Relaxed structures from a DFT study of interstitial F at the prismatic ⟨a⟩ edge dislocation in Co (P63/mmc)

They can include metastable forms and reference structures, such as a clean host or a free molecule. Learned potentials proposed many of the starting structures, and made any amorphous part.

The defect in the dipole's cell (Co648F, net moment 1073.1 μB), relaxed in RPBE with the first 422 atoms held:
649
Lattice="34.2018 0 0 1.196 26.1624 0 0 0 8.156" pbc="T T T"
Co 17.907 1.325 0.001
Co 15.282 1.448 0.001
Co 33.582 1.363 0.001
Co 2.027 1.491 0.001
Co 4.681 1.609 0.001
Co 12.645 1.569 0.001
Co 7.336 1.68 0.001
Co 10.004 1.654 0.001
Co 19.279 3.416 0.001
Co 32.184 3.433 0.001
Co 0.604 3.548 0.001
Co 16.681 3.523 0.001
Co 14.055 3.643 0.001
Co 3.256 3.677 0.001
Co 5.948 3.788 0.001
Co 8.689 3.794 0.001
Co 11.393 3.764 0.001
Co 20.625 5.539 0.001
Co 23.17 5.476 0.001
Co 25.712 5.454 0
Co 28.258 5.478 0
Co 30.814 5.542 0
Co 18.069 5.632 0.001
Co 33.387 5.639 0
Co 15.489 5.74 0.001
Co 1.791 5.756 0
Co 4.462 5.893 0
Co 12.86 5.859 0.001
Co 7.307 5.96 0.001
Co 10.089 5.976 0.001
Co 24.451 7.643 0
Co 26.961 7.641 0
Co 21.945 7.691 0.001
Co 29.471 7.686 0
Co 19.448 7.778 0.001
Co 31.973 7.774 0
Co 16.964 7.889 0.001
Co 34.456 7.896 0.001
Co 14.511 8.026 0.001
Co 2.693 8.055 0.001
Co 12.108 8.194 0.001
Co 5.075 8.252 0.001
Co 7.418 8.374 0.002
Co 9.756 8.363 0.001
Co 25.699 9.824 0
Co 28.177 9.848 0
Co 20.755 9.941 0.001
Co 23.222 9.857 0
Co 30.647 9.928 0
Co 33.101 10.05 0.001
Co 18.301 10.056 0.001
Co 1.332 10.203 0.001
Co 15.864 10.191 0.001
Co 13.442 10.341 0.001
Co 3.75 10.373 0.001
Co 6.172 10.517 0.001
Co 11.025 10.488 0.001
Co 8.597 10.565 0.001
Co 22.016 12.106 0.001
Co 19.579 12.227 0.001
Co 31.811 12.207 0.001
Co 17.148 12.363 0.001
Co 34.24 12.359 0.001
Co 2.466 12.515 0.001
Co 14.72 12.501 0.001
Co 4.905 12.645 0.001
Co 12.286 12.629 0.001
Co 7.365 12.718 0.001
Co 9.833 12.71 0.001
Co 18.404 14.535 0.001
Co 1.202 14.665 0.001
Co 15.973 14.668 0.001
Co 3.648 14.791 0.001
Co 13.531 14.785 0.001
Co 6.114 14.875 0.001
Co 8.594 14.902 0.001
Co 11.071 14.87 0.001
Co 17.246 16.829 0.001
Co 2.369 16.935 0.001
Co 14.794 16.94 0.001
Co 4.845 17.024 0.001
Co 12.322 17.026 0.001
Co 7.337 17.072 0.001
Co 9.833 17.072 0.001
Co 16.109 19.079 0.001
Co 3.535 19.158 0.001
Co 6.054 19.223 0.001
Co 8.577 19.248 0.001
Co 11.097 19.229 0.001
Co 13.61 19.169 0.001
Co 4.732 21.344 0.001
Co 14.95 21.284 0.001
Co 7.291 21.399 0.001
Co 9.845 21.406 0.001
Co 12.396 21.365 0.001
Co 3.377 23.429 0.001
Co 16.319 23.366 0.001
Co 5.975 23.517 0.001
Co 11.141 23.542 0.001
Co 13.726 23.47 0.001
Co 8.561 23.56 0.001
Co 17.711 25.425 0.001
Co 1.986 25.481 0.001
Co 15.089 25.548 0.001
Co 4.62 25.599 0.001
Co 12.473 25.646 0.001
Co 7.243 25.683 0.001
Co 9.857 25.705 0.001
Co 16.566 0.744 2.04
Co 0.731 0.806 2.04
Co 3.376 0.924 2.04
Co 13.939 0.867 2.04
Co 6.025 1.021 2.04
Co 8.662 1.047 2.04
Co 11.309 0.97 2.04
Co 17.96 2.802 2.04
Co 33.513 2.845 2.04
Co 15.352 2.922 2.04
Co 1.942 2.969 2.04
Co 12.724 3.042 2.04
Co 4.597 3.087 2.04
Co 10.064 3.137 2.04
Co 7.308 3.195 2.04
Co 21.884 4.802 2.04
Co 29.547 4.817 2.04
Co 19.329 4.884 2.04
Co 32.116 4.905 2.04
Co 0.498 5.011 2.04
Co 16.766 4.986 2.04
Co 3.113 5.12 2.04
Co 14.178 5.092 2.04
Co 5.794 5.2 2.04
Co 8.76 5.176 2.04
Co 11.54 5.184 2.04
Co 23.183 6.936 2.039
Co 25.704 6.915 2.039
Co 28.227 6.94 2.039
Co 20.671 6.998 2.04
Co 30.746 7.003 2.039
Co 18.172 7.089 2.04
Co 33.251 7.098 2.04
Co 1.523 7.213 2.04
Co 15.695 7.195 2.04
Co 3.937 7.349 2.04
Co 13.263 7.314 2.04
Co 10.896 7.438 2.04
Co 6.281 7.463 2.041
Co 8.582 7.479 2.041
Co 21.96 9.141 2.04
Co 24.448 9.093 2.039
Co 26.944 9.091 2.039
Co 29.437 9.137 2.039
Co 19.489 9.227 2.04
Co 31.914 9.225 2.04
Co 17.037 9.339 2.04
Co 34.367 9.346 2.04
Co 2.593 9.495 2.04
Co 14.605 9.47 2.04
Co 12.192 9.616 2.04
Co 5.001 9.655 2.04
Co 9.791 9.741 2.04
Co 7.399 9.761 2.041
Co 23.212 11.297 2.04
Co 20.752 11.383 2.04
Co 30.635 11.369 2.039
Co 18.31 11.501 2.04
Co 33.081 11.494 2.04
Co 1.31 11.644 2.04
Co 15.879 11.634 2.04
Co 3.734 11.798 2.04
Co 13.454 11.774 2.04
Co 6.161 11.919 2.04
Co 11.028 11.897 2.04
Co 8.596 11.958 2.04
Co 19.564 13.668 2.04
Co 17.136 13.806 2.04
Co 34.246 13.8 2.04
Co 14.705 13.942 2.04
Co 2.472 13.952 2.04
Co 4.911 14.076 2.04
Co 7.362 14.142 2.04
Co 9.819 14.136 2.04
Co 12.267 14.062 2.04
Co 15.982 16.112 2.04
Co 3.635 16.233 2.04
Co 13.528 16.227 2.04
Co 6.105 16.314 2.04
Co 8.584 16.34 2.04
Co 11.061 16.309 2.04
Co 14.834 18.39 2.04
Co 4.811 18.475 2.04
Co 7.321 18.523 2.04
Co 9.83 18.522 2.04
Co 12.336 18.475 2.04
Co 16.21 20.536 2.04
Co 3.465 20.619 2.04
Co 13.654 20.628 2.04
Co 6.022 20.685 2.04
Co 8.568 20.71 2.04
Co 11.11 20.689 2.04
Co 4.695 22.818 2.04
Co 12.416 22.836 2.04
Co 14.999 22.752 2.04
Co 7.276 22.873 2.04
Co 9.846 22.879 2.04
Co 16.37 24.843 2.04
Co 3.33 24.912 2.04
Co 5.953 25.005 2.04
Co 8.555 25.049 2.04
Co 11.148 25.03 2.04
Co 13.756 24.95 2.04
Co 17.907 1.325 4.079
Co 15.282 1.448 4.079
Co 33.582 1.363 4.079
Co 2.027 1.491 4.079
Co 4.681 1.609 4.079
Co 12.645 1.569 4.079
Co 7.336 1.68 4.079
Co 10.004 1.654 4.079
Co 19.279 3.416 4.079
Co 32.184 3.433 4.079
Co 0.604 3.548 4.078
Co 16.681 3.523 4.079
Co 14.055 3.643 4.079
Co 3.256 3.677 4.079
Co 5.948 3.788 4.079
Co 8.689 3.794 4.079
Co 11.393 3.764 4.079
Co 20.625 5.539 4.079
Co 23.17 5.476 4.079
Co 25.712 5.454 4.078
Co 28.258 5.478 4.078
Co 30.814 5.542 4.078
Co 18.069 5.632 4.079
Co 33.387 5.639 4.078
Co 15.489 5.74 4.079
Co 1.791 5.756 4.078
Co 4.462 5.893 4.078
Co 12.86 5.859 4.079
Co 7.307 5.96 4.079
Co 10.089 5.976 4.079
Co 24.451 7.643 4.078
Co 26.961 7.641 4.078
Co 21.945 7.691 4.079
Co 29.471 7.686 4.078
Co 19.448 7.778 4.079
Co 31.973 7.774 4.078
Co 16.964 7.889 4.079
Co 34.456 7.897 4.079
Co 14.511 8.026 4.079
Co 2.693 8.055 4.079
Co 12.108 8.194 4.079
Co 5.075 8.252 4.079
Co 7.418 8.374 4.08
Co 9.756 8.363 4.079
Co 25.699 9.824 4.078
Co 28.177 9.848 4.078
Co 20.755 9.941 4.079
Co 23.222 9.857 4.078
Co 30.647 9.928 4.078
Co 33.101 10.05 4.079
Co 18.301 10.056 4.079
Co 1.332 10.203 4.079
Co 15.864 10.191 4.079
Co 13.442 10.341 4.079
Co 3.75 10.373 4.079
Co 6.172 10.517 4.079
Co 11.025 10.488 4.079
Co 8.597 10.565 4.079
Co 22.016 12.106 4.079
Co 19.579 12.227 4.079
Co 31.811 12.207 4.079
Co 17.148 12.363 4.079
Co 34.24 12.359 4.079
Co 2.466 12.515 4.079
Co 14.72 12.501 4.079
Co 4.905 12.645 4.079
Co 12.286 12.629 4.079
Co 7.365 12.718 4.079
Co 9.833 12.71 4.079
Co 18.404 14.535 4.079
Co 1.202 14.665 4.079
Co 15.973 14.668 4.079
Co 3.648 14.791 4.079
Co 13.531 14.785 4.079
Co 6.114 14.875 4.079
Co 8.594 14.902 4.079
Co 11.071 14.87 4.079
Co 17.246 16.829 4.079
Co 2.369 16.935 4.079
Co 14.794 16.94 4.079
Co 4.845 17.024 4.079
Co 12.322 17.026 4.079
Co 7.337 17.072 4.079
Co 9.833 17.072 4.079
Co 16.109 19.079 4.079
Co 3.535 19.158 4.079
Co 6.054 19.223 4.079
Co 8.577 19.248 4.079
Co 11.097 19.229 4.079
Co 13.61 19.169 4.079
Co 4.732 21.344 4.079
Co 14.95 21.284 4.079
Co 7.291 21.399 4.079
Co 9.845 21.406 4.079
Co 12.396 21.365 4.079
Co 3.377 23.429 4.079
Co 16.319 23.366 4.079
Co 5.975 23.517 4.079
Co 11.141 23.542 4.079
Co 13.726 23.47 4.079
Co 8.561 23.56 4.079
Co 17.711 25.425 4.079
Co 1.986 25.481 4.079
Co 15.089 25.548 4.079
Co 4.62 25.599 4.079
Co 12.473 25.646 4.079
Co 7.243 25.683 4.079
Co 9.857 25.705 4.079
Co 16.566 0.744 6.118
Co 0.731 0.806 6.118
Co 3.376 0.924 6.118
Co 13.939 0.867 6.118
Co 6.025 1.021 6.118
Co 8.662 1.047 6.118
Co 11.309 0.97 6.118
Co 17.96 2.802 6.118
Co 33.513 2.845 6.118
Co 15.352 2.922 6.118
Co 1.942 2.969 6.118
Co 12.724 3.042 6.118
Co 4.597 3.087 6.118
Co 10.064 3.137 6.118
Co 7.308 3.195 6.118
Co 21.884 4.802 6.118
Co 29.547 4.817 6.118
Co 19.329 4.884 6.118
Co 32.116 4.905 6.118
Co 0.498 5.011 6.118
Co 16.766 4.986 6.118
Co 3.113 5.12 6.118
Co 14.178 5.092 6.118
Co 5.794 5.2 6.118
Co 8.76 5.176 6.118
Co 11.54 5.184 6.118
Co 23.183 6.936 6.117
Co 25.704 6.915 6.117
Co 28.227 6.94 6.117
Co 20.671 6.998 6.118
Co 30.746 7.003 6.117
Co 18.172 7.089 6.118
Co 33.251 7.098 6.118
Co 1.523 7.213 6.118
Co 15.695 7.195 6.118
Co 3.937 7.349 6.118
Co 13.263 7.314 6.118
Co 10.896 7.438 6.118
Co 6.281 7.463 6.119
Co 8.582 7.479 6.119
Co 21.96 9.141 6.118
Co 24.448 9.093 6.117
Co 26.944 9.091 6.117
Co 29.437 9.137 6.117
Co 19.489 9.227 6.118
Co 31.914 9.225 6.118
Co 17.037 9.339 6.118
Co 34.367 9.346 6.118
Co 2.593 9.495 6.118
Co 14.605 9.47 6.118
Co 12.192 9.616 6.118
Co 5.001 9.655 6.118
Co 9.791 9.741 6.118
Co 7.399 9.761 6.119
Co 23.212 11.297 6.118
Co 20.752 11.383 6.118
Co 30.635 11.369 6.117
Co 18.31 11.501 6.118
Co 33.081 11.494 6.118
Co 1.31 11.644 6.118
Co 15.879 11.634 6.118
Co 3.734 11.798 6.118
Co 13.454 11.774 6.118
Co 6.161 11.919 6.118
Co 11.028 11.897 6.118
Co 8.596 11.958 6.118
Co 19.564 13.668 6.118
Co 17.136 13.806 6.118
Co 34.246 13.8 6.118
Co 14.705 13.942 6.118
Co 2.472 13.952 6.118
Co 4.911 14.076 6.118
Co 7.362 14.142 6.118
Co 9.819 14.136 6.118
Co 12.267 14.062 6.118
Co 15.982 16.112 6.118
Co 3.635 16.233 6.118
Co 13.528 16.227 6.118
Co 6.105 16.314 6.118
Co 8.584 16.34 6.118
Co 11.061 16.309 6.118
Co 14.834 18.39 6.118
Co 4.811 18.475 6.118
Co 7.321 18.523 6.118
Co 9.83 18.522 6.118
Co 12.336 18.475 6.118
Co 16.21 20.536 6.118
Co 3.465 20.619 6.118
Co 13.654 20.628 6.118
Co 6.022 20.685 6.118
Co 8.568 20.71 6.118
Co 11.11 20.689 6.118
Co 4.695 22.818 6.118
Co 12.416 22.836 6.118
Co 14.999 22.752 6.118
Co 7.276 22.873 6.118
Co 9.846 22.879 6.118
Co 16.37 24.843 6.118
Co 3.33 24.912 6.118
Co 5.953 25.005 6.118
Co 8.555 25.049 6.118
Co 11.148 25.03 6.118
Co 13.756 24.95 6.118
Co 23.137 1.125 0.003
Co 25.721 1.088 0.005
Co 28.308 1.135 0.003
Co 20.512 1.236 0.003
Co 30.949 1.257 0.003
Co 21.87 3.329 0.002
Co 24.438 3.279 0.002
Co 26.998 3.281 0.002
Co 29.574 3.337 0.002
Co 20.83 14.395 0
Co 32.976 14.508 0
Co 22.093 16.557 0.003
Co 19.678 16.695 0.001
Co 31.704 16.652 0.002
Co 34.128 16.806 0.001
Co 25.71 18.647 0.007
Co 28.072 18.649 0.004
Co 21.007 18.85 0.004
Co 32.8 18.939 0.003
Co 18.576 18.967 0.002
Co 1.05 19.061 0.002
Co 22.557 20.985 0.008
Co 31.288 21.04 0.008
Co 20.03 21.079 0.005
Co 17.492 21.185 0.002
Co 33.826 21.155 0.005
Co 2.177 21.262 0.002
Co 26.923 22.755 0.006
Co 24.092 23.098 0.012
Co 29.753 23.112 0.011
Co 21.488 23.162 0.011
Co 32.373 23.214 0.01
Co 18.9 23.26 0.004
Co 34.979 23.326 0.003
Co 25.619 25.061 0.006
Co 28.22 25.068 0.006
Co 22.925 25.233 0.006
Co 20.314 25.324 0.004
Co 30.921 25.255 0.006
Co 33.558 25.369 0.004
Co 25.036 20.961 0.07
Co 28.8 20.96 0.064
Co 26.929 20.3 1.618
Co 24.419 0.44 2.042
Co 21.795 0.533 2.043
Co 27.026 0.451 2.041
Co 19.184 0.632 2.042
Co 29.658 0.566 2.043
Co 32.292 0.686 2.042
Co 23.142 2.618 2.041
Co 25.717 2.59 2.041
Co 28.296 2.633 2.041
Co 20.553 2.707 2.041
Co 30.897 2.736 2.041
Co 24.436 4.754 2.04
Co 26.988 4.759 2.039
Co 25.687 11.263 2.036
Co 28.167 11.286 2.036
Co 26.918 13.441 2.03
Co 21.997 13.538 2.037
Co 24.451 13.458 2.033
Co 29.379 13.51 2.033
Co 31.824 13.635 2.038
Co 25.697 15.604 2.023
Co 28.12 15.639 2.023
Co 23.256 15.679 2.03
Co 20.841 15.83 2.04
Co 30.556 15.764 2.03
Co 32.969 15.947 2.039
Co 18.417 15.975 2.04
Co 1.193 16.103 2.04
Co 24.521 17.78 2.013
Co 26.896 17.799 1.987
Co 29.276 17.855 2.014
Co 22.17 17.987 2.04
Co 19.761 18.138 2.042
Co 31.637 18.09 2.038
Co 17.31 18.273 2.041
Co 34.059 18.252 2.042
Co 2.323 18.381 2.041
Co 21.322 20.297 2.049
Co 18.748 20.418 2.043
Co 32.548 20.388 2.048
Co 35.119 20.516 2.043
Co 22.815 22.406 2.046
Co 20.185 22.526 2.044
Co 31.056 22.474 2.046
Co 17.585 22.647 2.041
Co 33.693 22.611 2.044
Co 2.1 22.73 2.041
Co 26.922 24.44 2.031
Co 24.236 24.525 2.049
Co 21.606 24.611 2.045
Co 29.613 24.555 2.049
Co 18.986 24.727 2.041
Co 32.261 24.674 2.045
Co 34.899 24.801 2.042
Co 23.94 20.122 2.055
Co 29.944 20.199 2.057
Co 25.509 22.368 2.071
Co 28.355 22.382 2.066
Co 25.694 18.593 3.939
Co 28.078 18.61 3.94
Co 25.072 20.965 4.023
Co 28.76 20.976 4.021
Co 23.135 1.133 4.082
Co 25.721 1.101 4.082
Co 28.31 1.143 4.082
Co 20.511 1.236 4.08
Co 30.949 1.258 4.08
Co 21.869 3.331 4.08
Co 24.437 3.283 4.08
Co 26.998 3.286 4.08
Co 29.575 3.339 4.08
Co 24.463 12.03 4.075
Co 26.919 12.018 4.073
Co 29.371 12.08 4.075
Co 25.689 14.206 4.066
Co 28.124 14.235 4.066
Co 23.254 14.27 4.073
Co 30.554 14.347 4.073
Co 20.829 14.394 4.079
Co 32.976 14.508 4.078
Co 24.494 16.422 4.069
Co 26.896 16.398 4.066
Co 29.3 16.479 4.069
Co 22.091 16.556 4.075
Co 19.677 16.695 4.08
Co 31.706 16.652 4.075
Co 34.128 16.807 4.08
Co 23.385 18.723 4.101
Co 21.008 18.849 4.081
Co 30.397 18.788 4.098
Co 32.796 18.939 4.08
Co 18.576 18.968 4.08
Co 1.049 19.062 4.08
Co 22.593 20.984 4.091
Co 31.254 21.038 4.09
Co 20.037 21.08 4.083
Co 17.494 21.185 4.08
Co 33.82 21.155 4.083
Co 2.175 21.262 4.08
Co 26.923 22.928 4.089
Co 24.108 23.095 4.092
Co 29.735 23.113 4.091
Co 21.496 23.156 4.082
Co 32.366 23.209 4.082
Co 18.902 23.259 4.081
Co 34.978 23.325 4.081
Co 25.61 25.094 4.086
Co 28.228 25.102 4.086
Co 22.928 25.233 4.083
Co 20.316 25.321 4.081
Co 30.919 25.256 4.083
Co 33.556 25.367 4.081
F 26.922 20.221 4.804
Co 24.422 0.436 6.124
Co 27.022 0.447 6.124
Co 21.793 0.537 6.121
Co 19.182 0.634 6.119
Co 29.66 0.569 6.121
Co 32.293 0.688 6.119
Co 23.143 2.618 6.12
Co 25.718 2.589 6.12
Co 28.295 2.633 6.12
Co 20.552 2.708 6.119
Co 30.898 2.736 6.119
Co 24.437 4.754 6.118
Co 26.988 4.759 6.118
Co 25.687 11.264 6.114
Co 28.167 11.287 6.114
Co 26.917 13.446 6.108
Co 21.999 13.542 6.116
Co 24.452 13.461 6.111
Co 29.378 13.513 6.111
Co 31.822 13.638 6.116
Co 25.696 15.61 6.099
Co 28.12 15.643 6.1
Co 23.261 15.69 6.109
Co 20.844 15.831 6.118
Co 30.551 15.773 6.108
Co 32.966 15.948 6.117
Co 18.418 15.976 6.118
Co 1.192 16.103 6.118
Co 24.556 17.826 6.09
Co 26.897 17.824 6.123
Co 29.243 17.893 6.091
Co 22.175 17.982 6.121
Co 19.764 18.139 6.12
Co 31.632 18.087 6.12
Co 17.31 18.272 6.118
Co 34.057 18.253 6.119
Co 2.322 18.381 6.118
Co 23.921 20.177 6.148
Co 29.954 20.246 6.142
Co 21.319 20.296 6.12
Co 18.747 20.417 6.12
Co 32.549 20.388 6.12
Co 35.12 20.516 6.12
Co 22.79 22.421 6.128
Co 25.433 22.377 6.14
Co 28.419 22.39 6.143
Co 20.18 22.528 6.122
Co 31.077 22.486 6.128
Co 17.585 22.647 6.119
Co 33.696 22.613 6.122
Co 2.1 22.73 6.119
Co 26.921 24.422 6.135
Co 24.227 24.534 6.12
Co 21.599 24.617 6.121
Co 29.619 24.561 6.12
Co 18.984 24.728 6.119
Co 32.266 24.678 6.122
Co 34.901 24.802 6.119
Co 26.915 20.415 6.901
Co 25.689 14.207 8.146
Co 28.123 14.235 8.146
Co 23.255 14.27 8.149
Co 30.554 14.347 8.15
Co 24.495 16.425 8.132
Co 26.896 16.402 8.124
Co 29.301 16.478 8.133
Co 23.392 18.725 8.144
Co 30.395 18.793 8.143
Co 24.463 12.03 8.153
Co 26.919 12.019 8.15
Co 29.371 12.08 8.152
